Relaxed structures from a DFT study of Ti(CH3CH(CH3)O)4(NH2) adsorbed on N/Ti-terminated TiN(100)

They can include metastable forms and reference structures, such as a clean host or a free molecule. Learned potentials proposed many of the starting structures, and made any amorphous part.

A slab (C12H30N61O4Ti61), relaxed in rev-vdW-DF2 with the first 60 atoms held:
168
Lattice="12.3329 0 0 -5.8037 10.882 0 0 0 27.5" pbc="T T F"
N 0.01 0 6
Ti 7.627 0.363 6
N 2.912 0.726 6
Ti 10.529 1.088 6
N 5.814 1.451 6
Ti 1.098 1.814 6
N 8.716 2.176 6
Ti 4 2.539 6
N -0.715 2.902 6
Ti 6.902 3.265 6
N 2.186 3.627 6
Ti 9.804 3.99 6
N 5.088 4.353 6
Ti 0.373 4.715 6
N 7.99 5.078 6
Ti 3.275 5.441 6
N -1.441 5.804 6
Ti 6.177 6.167 6
N 1.461 6.529 6
Ti -3.255 6.892 6
N 4.363 7.255 6
Ti -0.353 7.617 6
N 7.265 7.98 6
Ti 2.549 8.343 6
N -2.166 8.706 6
Ti 5.451 9.068 6
N 0.736 9.431 6
Ti -3.98 9.794 6
N 3.637 10.156 6
Ti -1.078 10.519 6
Ti 0.01 0 8.115
N 7.627 0.363 8.115
Ti 2.912 0.726 8.115
N 10.529 1.088 8.115
Ti 5.814 1.451 8.115
N 1.098 1.814 8.115
Ti 8.716 2.176 8.115
N 4 2.539 8.115
Ti -0.715 2.902 8.115
N 6.902 3.265 8.115
Ti 2.186 3.627 8.115
N 9.804 3.99 8.115
Ti 5.088 4.353 8.115
N 0.373 4.715 8.115
Ti 7.99 5.078 8.115
N 3.275 5.441 8.115
Ti -1.441 5.804 8.115
N 6.177 6.167 8.115
Ti 1.461 6.529 8.115
N -3.255 6.892 8.115
Ti 4.363 7.255 8.115
N -0.353 7.617 8.115
Ti 7.265 7.98 8.115
N 2.549 8.343 8.115
Ti -2.166 8.706 8.115
N 5.451 9.068 8.115
Ti 0.736 9.431 8.115
N -3.98 9.794 8.115
Ti 3.637 10.156 8.115
N -1.078 10.519 8.115
Ti 7.626 0.365 10.21
N 2.91 0.719 10.236
Ti 10.526 1.089 10.214
N 5.815 1.451 10.242
Ti 1.107 1.809 10.222
N 8.718 2.183 10.241
Ti 3.999 2.531 10.215
N -0.719 2.905 10.244
Ti 6.92 3.291 10.222
N 2.184 3.63 10.24
Ti 9.79 4.025 10.229
N 5.092 4.355 10.242
Ti 0.354 4.732 10.234
Ti 3.275 5.444 10.223
Ti 6.212 6.171 10.229
N 1.457 6.532 10.239
N 4.369 7.25 10.239
Ti -0.381 7.609 10.227
Ti 2.548 8.338 10.224
Ti 5.469 9.051 10.234
N 0.731 9.428 10.242
Ti -3.971 9.768 10.228
N 3.64 10.153 10.239
Ti -1.101 10.494 10.233
N -5.792 10.88 10.241
N 7.996 5.089 10.255
N -1.447 5.809 10.269
N 7.271 7.977 10.269
N -2.172 8.698 10.268
Ti -3.252 6.897 10.385
Ti 0.004 0.016 12.226
Ti 2.909 0.744 12.243
Ti 5.819 1.451 12.221
Ti 8.719 2.159 12.227
Ti -0.717 2.889 12.23
Ti 2.185 3.625 12.226
Ti 5.074 4.343 12.225
Ti 1.474 6.534 12.24
Ti 4.352 7.246 12.237
Ti 0.754 9.437 12.227
Ti 3.637 10.155 12.226
N 6.151 6.15 12.347
N -0.324 7.633 12.334
N -3.996 9.824 12.329
N 7.631 0.363 12.386
N 10.526 1.086 12.39
N 1.096 1.816 12.394
N 4.002 2.541 12.384
N 6.89 3.242 12.364
N 9.811 3.961 12.354
N 0.388 4.7 12.362
Ti 7.969 5.034 12.403
N 3.274 5.434 12.391
Ti -1.391 5.779 12.409
Ti 7.212 8.011 12.41
N 2.551 8.346 12.394
Ti -2.136 8.768 12.414
N 5.431 9.082 12.366
N -1.055 10.543 12.363
N -3.249 6.905 12.489
H 3.879 0.713 14.537
N 8.052 5.097 14.539
H 1.383 5.617 14.531
O -1.506 5.897 14.467
O 7.315 7.889 14.472
O -2.25 8.719 14.471
Ti -3.234 6.945 14.566
H 4.447 7.905 14.598
H 2.195 0.076 14.716
H 5.718 10.1 14.775
H -0.039 3.607 14.866
H 8.589 4.324 14.942
H 0.701 7.257 14.875
H 7.139 5.105 15
H 5.244 6.373 15.11
H 0.015 10.057 15.07
C 3.183 0.16 15.193
C 0.804 6.228 15.248
C 5.081 7.429 15.372
C -0.574 5.612 15.511
C 6.404 8.178 15.535
C -2.068 9.655 15.535
C -0.485 4.106 15.744
C 6.181 9.68 15.684
H -1.481 3.676 15.926
C -0.596 9.725 15.928
H -5.203 10.197 15.879
H 3.062 0.763 16.107
H 1.392 6.26 16.179
H 4.502 7.467 16.309
H -0.238 8.743 16.263
H -0.976 6.09 16.419
H -2.638 9.255 16.394
O -3.231 6.993 16.466
H 6.895 7.817 16.453
H 5.502 9.882 16.528
H 0.153 3.883 16.614
H -0.447 10.446 16.748
H 7.053 5.448 17.28
H 9.547 5.185 17.352
C -3.247 6.167 17.603
C 7.66 5.887 18.084
H 7.176 6.818 18.419
H -1.391 7.006 18.382
C -2.422 6.816 18.717
H 7.671 5.182 18.93
H -2.872 7.782 18.995
H -2.385 6.175 19.611

A slab (C12H30N61O4Ti61), relaxed in rev-vdW-DF2 with the first 60 atoms held:
168
Lattice="12.3329 0 0 -5.8037 10.882 0 0 0 27.5" pbc="T T F"
N 0.01 0 6
Ti 7.627 0.363 6
N 2.912 0.726 6
Ti 10.529 1.088 6
N 5.814 1.451 6
Ti 1.098 1.814 6
N 8.716 2.176 6
Ti 4 2.539 6
N -0.715 2.902 6
Ti 6.902 3.265 6
N 2.186 3.627 6
Ti 9.804 3.99 6
N 5.088 4.353 6
Ti 0.373 4.715 6
N 7.99 5.078 6
Ti 3.275 5.441 6
N -1.441 5.804 6
Ti 6.177 6.167 6
N 1.461 6.529 6
Ti -3.255 6.892 6
N 4.363 7.255 6
Ti -0.353 7.617 6
N 7.265 7.98 6
Ti 2.549 8.343 6
N -2.166 8.706 6
Ti 5.451 9.068 6
N 0.736 9.431 6
Ti -3.98 9.794 6
N 3.637 10.156 6
Ti -1.078 10.519 6
Ti 0.01 0 8.115
N 7.627 0.363 8.115
Ti 2.912 0.726 8.115
N 10.529 1.088 8.115
Ti 5.814 1.451 8.115
N 1.098 1.814 8.115
Ti 8.716 2.176 8.115
N 4 2.539 8.115
Ti -0.715 2.902 8.115
N 6.902 3.265 8.115
Ti 2.186 3.627 8.115
N 9.804 3.99 8.115
Ti 5.088 4.353 8.115
N 0.373 4.715 8.115
Ti 7.99 5.078 8.115
N 3.275 5.441 8.115
Ti -1.441 5.804 8.115
N 6.177 6.167 8.115
Ti 1.461 6.529 8.115
N -3.255 6.892 8.115
Ti 4.363 7.255 8.115
N -0.353 7.617 8.115
Ti 7.265 7.98 8.115
N 2.549 8.343 8.115
Ti -2.166 8.706 8.115
N 5.451 9.068 8.115
Ti 0.736 9.431 8.115
N -3.98 9.794 8.115
Ti 3.637 10.156 8.115
N -1.078 10.519 8.115
Ti 7.593 0.359 10.229
Ti 10.528 1.085 10.223
Ti 1.117 1.798 10.233
N 8.712 2.175 10.242
Ti 4.014 2.504 10.229
N -0.714 2.9 10.24
Ti 6.884 3.238 10.223
N 2.19 3.624 10.244
Ti 9.805 3.999 10.216
N 5.086 4.346 10.241
Ti 0.363 4.72 10.221
N 7.989 5.079 10.242
Ti 3.278 5.439 10.215
N -1.439 5.811 10.236
Ti 6.178 6.165 10.21
N 1.459 6.532 10.241
Ti -3.232 6.917 10.233
N 4.36 7.258 10.239
Ti -0.362 7.643 10.229
N 7.269 7.983 10.242
Ti 2.531 8.36 10.234
Ti 5.451 9.072 10.224
Ti -3.952 9.802 10.226
N 3.631 10.161 10.238
N -5.79 10.879 10.239
N 2.918 0.72 10.267
N 5.808 1.44 10.256
N -2.161 8.713 10.269
N 0.729 9.435 10.27
Ti -1.08 10.514 10.386
Ti 8.73 2.188 12.224
Ti -0.714 2.904 12.225
Ti 2.187 3.64 12.231
Ti 5.085 4.369 12.227
Ti 7.984 5.079 12.222
Ti -1.438 5.786 12.244
Ti 1.466 6.513 12.225
Ti 4.363 7.255 12.225
Ti 7.245 7.974 12.227
Ti 3.648 10.165 12.237
Ti 6.525 10.876 12.239
N 7.653 0.38 12.345
N -0.336 7.589 12.329
N -4.01 9.778 12.335
Ti 2.86 0.75 12.402
N 10.529 1.095 12.391
Ti 5.838 1.492 12.407
N 1.081 1.828 12.36
N 3.994 2.568 12.354
N 6.914 3.287 12.365
N 9.802 3.988 12.384
N 0.375 4.713 12.393
N 3.278 5.443 12.39
N 6.173 6.165 12.387
N -3.278 6.869 12.364
N 2.567 8.329 12.366
Ti -2.198 8.647 12.415
N 5.448 9.064 12.393
Ti 0.789 9.401 12.411
N -1.084 10.508 12.491
O 2.973 0.642 14.458
H 0.082 0.856 14.543
H -2.37 5.814 14.526
O -2.081 8.695 14.477
O 0.69 9.539 14.47
H 3.573 9.458 14.547
N 5.765 1.424 14.55
Ti -1.114 10.477 14.569
H -0.69 6.468 14.706
H 1.408 2.905 14.801
H 2.238 7.31 14.813
H -4.992 10.13 14.936
H 8.62 0.15 15.003
H 6.679 1.409 15.01
H 5.237 2.203 14.953
H 8.006 7.334 15.082
C -1.677 6.371 15.183
C 0.684 0.286 15.275
C 2.96 9.984 15.305
C 2.046 0.948 15.503
C -2.244 7.748 15.535
C 1.621 9.273 15.519
C 1.915 2.46 15.674
C 1.813 7.772 15.72
H 2.902 2.931 15.786
C -3.712 7.659 15.939
H 0.857 7.287 15.959
H -1.55 5.763 16.093
H 0.104 0.272 16.212
H 3.551 9.972 16.235
H -4.075 8.634 16.292
H 2.481 0.518 16.421
H -1.673 8.151 16.393
H 1.176 9.679 16.44
O -1.16 10.441 16.468
H 1.316 2.699 16.567
H 2.511 7.583 16.551
H 8.486 6.925 16.75
H 4.379 2.094 17.346
H 6.263 0.467 17.367
C 5.235 0.112 17.616
C 4.457 1.326 18.126
H 0.117 9.056 18.339
H 3.439 1.032 18.43
C -0.458 9.921 18.701
H 4.962 1.769 18.998
H -1.464 9.569 18.977
H 0.035 10.315 19.603

A slab (C12H30N61O4Ti61), relaxed in rev-vdW-DF2 with the first 60 atoms held:
168
Lattice="12.3329 0 0 -5.8037 10.882 0 0 0 27.5" pbc="T T F"
N 0.01 0 6
Ti 7.627 0.363 6
N 2.912 0.726 6
Ti 10.529 1.088 6
N 5.814 1.451 6
Ti 1.098 1.814 6
N 8.716 2.176 6
Ti 4 2.539 6
N -0.715 2.902 6
Ti 6.902 3.265 6
N 2.186 3.627 6
Ti 9.804 3.99 6
N 5.088 4.353 6
Ti 0.373 4.715 6
N 7.99 5.078 6
Ti 3.275 5.441 6
N -1.441 5.804 6
Ti 6.177 6.167 6
N 1.461 6.529 6
Ti -3.255 6.892 6
N 4.363 7.255 6
Ti -0.353 7.617 6
N 7.265 7.98 6
Ti 2.549 8.343 6
N -2.166 8.706 6
Ti 5.451 9.068 6
N 0.736 9.431 6
Ti -3.98 9.794 6
N 3.637 10.156 6
Ti -1.078 10.519 6
Ti 0.01 0 8.115
N 7.627 0.363 8.115
Ti 2.912 0.726 8.115
N 10.529 1.088 8.115
Ti 5.814 1.451 8.115
N 1.098 1.814 8.115
Ti 8.716 2.176 8.115
N 4 2.539 8.115
Ti -0.715 2.902 8.115
N 6.902 3.265 8.115
Ti 2.186 3.627 8.115
N 9.804 3.99 8.115
Ti 5.088 4.353 8.115
N 0.373 4.715 8.115
Ti 7.99 5.078 8.115
N 3.275 5.441 8.115
Ti -1.441 5.804 8.115
N 6.177 6.167 8.115
Ti 1.461 6.529 8.115
N -3.255 6.892 8.115
Ti 4.363 7.255 8.115
N -0.353 7.617 8.115
Ti 7.265 7.98 8.115
N 2.549 8.343 8.115
Ti -2.166 8.706 8.115
N 5.451 9.068 8.115
Ti 0.736 9.431 8.115
N -3.98 9.794 8.115
Ti 3.637 10.156 8.115
N -1.078 10.519 8.115
Ti 7.627 0.359 10.224
Ti 10.548 1.072 10.234
N 5.811 1.447 10.241
Ti 1.104 1.783 10.224
N 8.718 2.173 10.239
Ti 3.983 2.512 10.229
N -0.713 2.899 10.242
Ti 6.9 3.268 10.21
N 2.184 3.622 10.24
Ti 9.8 3.991 10.216
N 5.088 4.353 10.245
Ti 0.375 4.714 10.217
N 7.992 5.085 10.242
Ti 3.278 5.439 10.21
N -1.446 5.807 10.243
Ti 6.193 6.192 10.222
N 1.458 6.531 10.238
Ti -3.268 6.927 10.23
N 4.368 7.258 10.241
Ti -0.373 7.632 10.233
Ti 2.551 8.344 10.22
Ti 5.487 9.073 10.231
N 0.732 9.433 10.24
N 3.643 10.152 10.238
Ti -1.106 10.509 10.224
N 2.908 0.718 10.264
N 7.272 7.991 10.256
N -2.173 8.71 10.271
N -5.787 10.877 10.271
Ti -3.976 9.8 10.384
Ti 5.836 1.455 12.225
Ti 8.716 2.175 12.226
Ti -0.719 2.918 12.229
Ti 2.178 3.647 12.226
Ti 5.088 4.352 12.226
Ti 7.991 5.061 12.227
Ti -1.443 5.79 12.23
Ti 1.46 6.526 12.224
Ti 4.348 7.244 12.225
Ti 0.75 9.433 12.236
Ti 3.628 10.146 12.235
N 1.087 1.849 12.34
N 5.427 9.054 12.348
N -1.043 10.53 12.331
Ti 12.293 0.033 12.411
N 7.63 0.364 12.395
Ti 2.942 0.778 12.402
N 10.51 1.099 12.364
N 4.015 2.564 12.365
N 6.903 3.264 12.387
N 9.8 3.987 12.391
N 0.372 4.718 12.393
N 3.273 5.44 12.386
N 6.164 6.146 12.365
N -3.249 6.863 12.352
N -0.339 7.601 12.363
Ti 7.24 7.942 12.404
N 2.549 8.335 12.389
Ti -2.115 8.68 12.413
N -3.972 9.813 12.507
O 2.929 0.717 14.453
N 7.342 8.017 14.526
O -2.246 8.786 14.471
O -5.746 10.799 14.483
H 0.597 8.177 14.623
Ti -3.951 9.876 14.602
H 3.703 10.602 14.593
H 10.506 1.955 14.746
H 4.031 2.417 14.72
H -1.069 6.348 14.893
H 7.903 7.253 14.912
H 0.079 9.879 14.889
H 6.448 8.014 15.023
H 4.611 9.138 15.112
H 1.649 2.935 15.159
C 3.435 1.721 15.34
C 0.066 8.859 15.306
C 4.376 10.18 15.366
C 11.439 0.153 15.524
C -1.378 8.401 15.538
C 11.071 1.632 15.634
H -0.366 2.256 15.733
C -1.454 6.895 15.772
H 5.239 0.664 15.923
C 2.284 2.507 15.953
H -2.489 6.573 15.961
H 0.621 8.88 16.257
H 3.794 10.187 16.302
C 4.36 1.125 16.395
H -1.75 8.915 16.44
H 10.436 1.797 16.519
O -3.967 9.903 16.476
H 6.137 10.731 16.459
H 1.661 1.851 16.577
H 2.666 3.334 16.572
H -0.839 6.603 16.638
H 3.837 0.363 16.986
H 4.717 1.919 17.069
H 7.634 7.417 17.272
H 6.314 8.559 17.638
C -4.031 9.426 17.793
C 7.332 8.249 17.922
H -3.021 9.06 18.089
H 0.385 0.047 18.537
H 2.1 0.518 18.653
C -4.404 10.559 18.753
H 7.306 7.885 18.961
H -4.379 10.208 19.796

A slab (C12H30N61O4Ti61), relaxed in rev-vdW-DF2 with the first 60 atoms held:
168
Lattice="12.3329 0 0 -5.8037 10.882 0 0 0 27.5" pbc="T T F"
N 0.01 0 6
Ti 7.627 0.363 6
N 2.912 0.726 6
Ti 10.529 1.088 6
N 5.814 1.451 6
Ti 1.098 1.814 6
N 8.716 2.176 6
Ti 4 2.539 6
N -0.715 2.902 6
Ti 6.902 3.265 6
N 2.186 3.627 6
Ti 9.804 3.99 6
N 5.088 4.353 6
Ti 0.373 4.715 6
N 7.99 5.078 6
Ti 3.275 5.441 6
N -1.441 5.804 6
Ti 6.177 6.167 6
N 1.461 6.529 6
Ti -3.255 6.892 6
N 4.363 7.255 6
Ti -0.353 7.617 6
N 7.265 7.98 6
Ti 2.549 8.343 6
N -2.166 8.706 6
Ti 5.451 9.068 6
N 0.736 9.431 6
Ti -3.98 9.794 6
N 3.637 10.156 6
Ti -1.078 10.519 6
Ti 0.01 0 8.115
N 7.627 0.363 8.115
Ti 2.912 0.726 8.115
N 10.529 1.088 8.115
Ti 5.814 1.451 8.115
N 1.098 1.814 8.115
Ti 8.716 2.176 8.115
N 4 2.539 8.115
Ti -0.715 2.902 8.115
N 6.902 3.265 8.115
Ti 2.186 3.627 8.115
N 9.804 3.99 8.115
Ti 5.088 4.353 8.115
N 0.373 4.715 8.115
Ti 7.99 5.078 8.115
N 3.275 5.441 8.115
Ti -1.441 5.804 8.115
N 6.177 6.167 8.115
Ti 1.461 6.529 8.115
N -3.255 6.892 8.115
Ti 4.363 7.255 8.115
N -0.353 7.617 8.115
Ti 7.265 7.98 8.115
N 2.549 8.343 8.115
Ti -2.166 8.706 8.115
N 5.451 9.068 8.115
Ti 0.736 9.431 8.115
N -3.98 9.794 8.115
Ti 3.637 10.156 8.115
N -1.078 10.519 8.115
N 0.009 0.003 10.243
Ti 7.652 0.389 10.23
N 2.91 0.729 10.241
Ti 10.521 1.117 10.226
N 5.817 1.453 10.24
Ti 1.081 1.834 10.236
Ti 4.001 2.546 10.228
Ti 6.932 3.275 10.226
N 2.181 3.631 10.238
N 5.093 4.349 10.238
Ti 0.343 4.705 10.226
Ti 3.274 5.434 10.229
Ti 6.194 6.146 10.236
N 1.458 6.527 10.24
Ti -3.246 6.863 10.226
N 4.365 7.251 10.241
Ti -0.377 7.591 10.23
N 7.265 7.977 10.243
Ti 2.55 8.351 10.215
N -2.17 8.698 10.235
Ti 5.441 9.072 10.219
N 0.736 9.431 10.237
Ti -3.97 9.79 10.219
N 3.641 10.164 10.235
Ti -1.079 10.511 10.215
N 8.723 2.188 10.268
N -0.722 2.906 10.273
N 7.996 5.074 10.273
N -1.448 5.793 10.268
Ti 9.804 3.99 10.397
Ti 2.913 0.721 12.226
Ti 5.797 1.444 12.225
Ti 2.198 3.63 12.244
Ti 5.077 4.351 12.244
Ti 1.478 6.537 12.225
Ti 4.362 7.259 12.226
Ti 7.258 7.993 12.226
Ti -2.173 8.72 12.24
Ti 0.736 9.431 12.214
Ti 3.644 10.142 12.24
Ti -5.787 10.869 12.226
N 10.547 1.062 12.33
N 6.877 3.248 12.329
N 0.398 4.732 12.329
N -3.272 6.918 12.331
N 7.61 0.342 12.36
N 1.114 1.794 12.365
Ti 8.687 2.118 12.412
N 3.999 2.532 12.392
Ti -0.676 2.881 12.435
Ti 7.951 5.098 12.435
N 3.276 5.448 12.392
Ti -1.412 5.862 12.412
N 6.161 6.185 12.365
N -0.335 7.638 12.36
N 2.549 8.343 12.386
N 5.452 9.068 12.393
N -3.981 9.794 12.393
N -1.078 10.519 12.386
N 9.804 3.99 12.484
O 8.818 2.2 14.453
H 2.153 2.702 14.489
O -0.737 3.015 14.506
O 8.012 4.965 14.506
H 5.121 5.272 14.489
O -1.542 5.779 14.453
H -1.355 8.675 14.511
H 2.832 10.186 14.508
Ti 9.804 3.99 14.556
H 5.757 3.583 14.685
H 1.522 4.393 14.68
H 10.261 0.039 14.826
H -2.981 7.941 14.829
H 6.572 0.718 14.863
H 0.707 7.258 14.86
H 0.639 0.768 15.096
H 6.629 7.211 15.087
C 1.617 3.404 15.153
C 5.66 4.573 15.155
C -1.962 8.077 15.218
C 3.439 10.784 15.216
C 8.582 1.254 15.496
C 0.239 2.854 15.535
C 7.036 5.128 15.534
C -1.303 6.723 15.496
C 7.087 1.1 15.762
C 0.193 6.875 15.759
C 6.945 6.595 15.947
C 0.326 1.389 15.954
H 0.638 5.913 16.046
H 6.642 2.062 16.05
H 2.242 3.522 16.052
H 5.035 4.458 16.055
H -2.025 8.672 16.143
H 3.503 10.187 16.14
H 11.688 1.025 16.315
H 7.916 6.963 16.305
H 9.045 1.685 16.403
H -0.109 3.452 16.398
H 7.385 4.535 16.4
H -1.764 6.292 16.403
N 9.804 3.99 16.55
H 6.914 0.38 16.578
H 0.369 7.594 16.576
H 6.202 6.73 16.749
H 1.069 1.256 16.756
H 10.396 3.42 17.159
H 9.214 4.56 17.159
